Relaxed structures: F-43m GaSb(110) on Fm-3m PbSe(110)

3 cells of GaSb(110) on 3 of PbSe(110), with [1-1-2] along [1-1-2]; the film is strained by +0.6% and +0.6% in the plane and −0.2% along its normal. The learned potential PET-MAD placed the film on the substrate, for up to three pairs of terminations. DFT then relaxed up to 6 Å on each side of the interface, with the rest of the substrate held and the rest of the film rigid, and the same atoms of each slab alone.

The interface (33 Ga, 33 Pb, 33 Sb and 33 Se atoms), relaxed in r2SCAN+rVV10:
132
Lattice="4.3452 6.145 0 -8.6904 6.145 0 0 0 60.48" pbc="T T F"
Se -0.003 2.987 7.337
Se -4.348 9.132 7.337
Se -0.003 9.132 7.337
Pb 0.002 0.197 7.375
Pb -4.344 6.342 7.375
Pb 0.002 6.342 7.375
Pb -2.175 3.083 9.281
Pb 2.17 3.083 9.281
Se -6.516 6.138 9.305
Se -2.171 6.138 9.305
Se 2.174 6.138 9.305
Pb -2.175 9.228 9.281
Pb 0.001 0.026 11.689
Se 0.002 3.039 11.689
Pb -4.344 6.171 11.689
Pb 0.001 6.171 11.689
Se -4.343 9.184 11.689
Se 0.002 9.185 11.689
Pb -2.173 3.072 13.771
Pb 2.173 3.073 13.771
Se -6.518 6.145 13.771
Se -2.173 6.145 13.771
Se 2.173 6.145 13.771
Pb -2.173 9.217 13.771
Pb 0 0 15.943
Se -4.345 3.072 15.943
Se 0 3.072 15.943
Pb -4.345 6.145 15.943
Pb 0 6.145 15.943
Se -4.345 9.217 15.943
Pb -2.173 3.072 18.116
Pb 2.173 3.073 18.116
Se -6.518 6.145 18.116
Se -2.173 6.145 18.116
Se 2.173 6.145 18.116
Pb -2.173 9.217 18.116
Pb 0 0 20.289
Se -4.345 3.072 20.289
Se 0 3.072 20.289
Pb -4.345 6.145 20.289
Pb 0 6.145 20.289
Se -4.345 9.217 20.289
Pb -2.173 3.072 22.461
Pb 2.173 3.073 22.461
Se -6.518 6.145 22.461
Se -2.173 6.145 22.461
Se 2.173 6.145 22.461
Pb -2.173 9.217 22.461
Pb -0.059 0.055 24.536
Se -0.03 3.072 24.598
Se -4.347 3.073 24.691
Pb -4.273 6.077 24.709
Pb -0.123 6.185 24.67
Se -4.267 9.225 24.771
Se 2.105 6.145 26.634
Pb 2.132 3.052 26.662
Se -6.428 6.124 26.823
Se -2.159 6.191 26.854
Pb -2.223 9.132 26.905
Pb -2.184 3.318 27.116
Pb 4.157 6.027 28.601
Se -4.543 9.222 28.894
Se 0.156 3.387 29.093
Pb 0.475 6.372 29.21
Se -4.004 3.496 29.437
Pb -5.124 6.163 29.368
Ga 2.881 6.415 31.22
Sb -1.928 6.963 31.168
Ga -3.74 8.925 31.271
Ga -2.809 4.448 31.415
Sb -3.21 11.485 31.436
Sb -0.701 2.856 31.503
Sb -5.44 8.261 33.344
Ga 1.012 3.546 33.459
Sb -4.256 3.952 33.545
Sb 1.598 6.119 33.524
Ga -0.672 7.522 33.453
Ga -6.209 5.736 33.618
Sb -0.5 3.021 35.601
Ga -2.702 4.517 35.618
Ga 3.096 6.624 35.644
Ga -4.127 8.702 35.61
Sb -2.016 7.085 35.663
Sb -3.412 11.27 35.654
Ga 0.933 3.544 37.782
Sb -4.143 4.053 37.783
Ga -6.309 5.592 37.782
Sb 1.651 6.101 37.783
Ga -0.515 7.641 37.782
Sb -5.591 8.149 37.783
Sb -0.522 3.029 39.938
Ga -2.688 4.568 39.937
Ga 3.106 6.617 39.937
Sb -1.97 7.125 39.938
Ga -4.136 8.665 39.937
Sb -3.418 11.222 39.938
Ga 0.933 3.544 42.093
Sb -4.143 4.053 42.093
Ga -6.309 5.592 42.093
Sb 1.651 6.101 42.093
Ga -0.515 7.641 42.093
Sb -5.591 8.149 42.093
Sb -0.522 3.029 44.248
Ga -2.688 4.568 44.248
Ga 3.106 6.617 44.248
Sb -1.97 7.125 44.248
Ga -4.136 8.665 44.248
Sb -3.418 11.222 44.248
Ga 0.933 3.544 46.403
Sb -4.143 4.053 46.404
Ga -6.309 5.592 46.403
Sb 1.651 6.101 46.404
Ga -0.515 7.641 46.403
Sb -5.591 8.149 46.404
Ga -2.672 4.569 48.544
Ga 3.122 6.618 48.544
Ga -4.12 8.666 48.544
Sb -0.496 3.034 48.577
Sb -1.944 7.13 48.577
Sb -3.393 11.227 48.577
Sb -4.156 4.041 50.682
Sb 1.638 6.09 50.682
Sb -5.604 8.138 50.682
Ga 0.913 3.53 50.802
Ga -6.329 5.579 50.802
Ga -0.536 7.627 50.802
Ga -0.806 0.609 52.357
Ga -2.255 4.706 52.357
Ga -3.703 8.803 52.357
Sb -0.325 3.084 53.124
Sb -1.773 7.181 53.124
Sb -3.222 11.277 53.124

The strained slab of F-43m GaSb(110) alone (33 Ga and 33 Sb atoms), relaxed in r2SCAN+rVV10:
66
Lattice="4.3452 6.145 0 -8.6904 6.145 0 0 0 35.84" pbc="T T F"
Sb -0.321 3.1 6.903
Sb -1.768 7.197 6.902
Sb -3.217 11.293 6.902
Ga -0.805 0.623 7.66
Ga -2.253 4.721 7.66
Ga -3.702 8.817 7.659
Ga 0.912 3.534 9.23
Ga -6.33 5.583 9.23
Ga -0.536 7.631 9.23
Sb -4.156 4.048 9.331
Sb 1.637 6.097 9.331
Sb -5.604 8.145 9.331
Sb -0.496 3.043 11.438
Sb -1.944 7.14 11.438
Sb -3.393 11.236 11.438
Ga -2.67 4.577 11.473
Ga 3.124 6.625 11.473
Ga -4.118 8.674 11.473
Ga 0.941 3.552 13.609
Sb -4.135 4.061 13.61
Ga -6.302 5.601 13.609
Sb 1.658 6.11 13.61
Ga -0.508 7.649 13.609
Sb -5.584 8.158 13.61
Sb -0.514 3.037 15.765
Ga -2.681 4.577 15.764
Ga 3.113 6.625 15.764
Sb -1.963 7.134 15.765
Ga -4.129 8.673 15.764
Sb -3.411 11.231 15.765
Ga 0.941 3.552 17.92
Sb -4.135 4.061 17.92
Ga -6.302 5.601 17.92
Sb 1.658 6.11 17.92
Ga -0.508 7.649 17.92
Sb -5.584 8.158 17.92
Sb -0.514 3.037 20.075
Ga -2.681 4.577 20.075
Ga 3.113 6.625 20.075
Sb -1.963 7.134 20.075
Ga -4.129 8.673 20.075
Sb -3.411 11.231 20.075
Ga 0.941 3.552 22.23
Sb -4.135 4.061 22.231
Ga -6.302 5.601 22.23
Sb 1.658 6.11 22.231
Ga -0.508 7.649 22.23
Sb -5.584 8.158 22.231
Sb -0.489 3.042 24.404
Ga -2.665 4.578 24.371
Ga 3.129 6.626 24.371
Sb -1.937 7.139 24.404
Ga -4.113 8.675 24.371
Sb -3.386 11.236 24.404
Sb -4.149 4.05 26.509
Sb 1.645 6.098 26.509
Sb -5.597 8.146 26.509
Ga 0.92 3.539 26.629
Ga -6.322 5.587 26.629
Ga -0.529 7.636 26.629
Ga -0.799 0.618 28.184
Ga -2.248 4.715 28.184
Ga -3.696 8.811 28.184
Sb -0.318 3.093 28.951
Sb -1.766 7.189 28.951
Sb -3.214 11.286 28.951
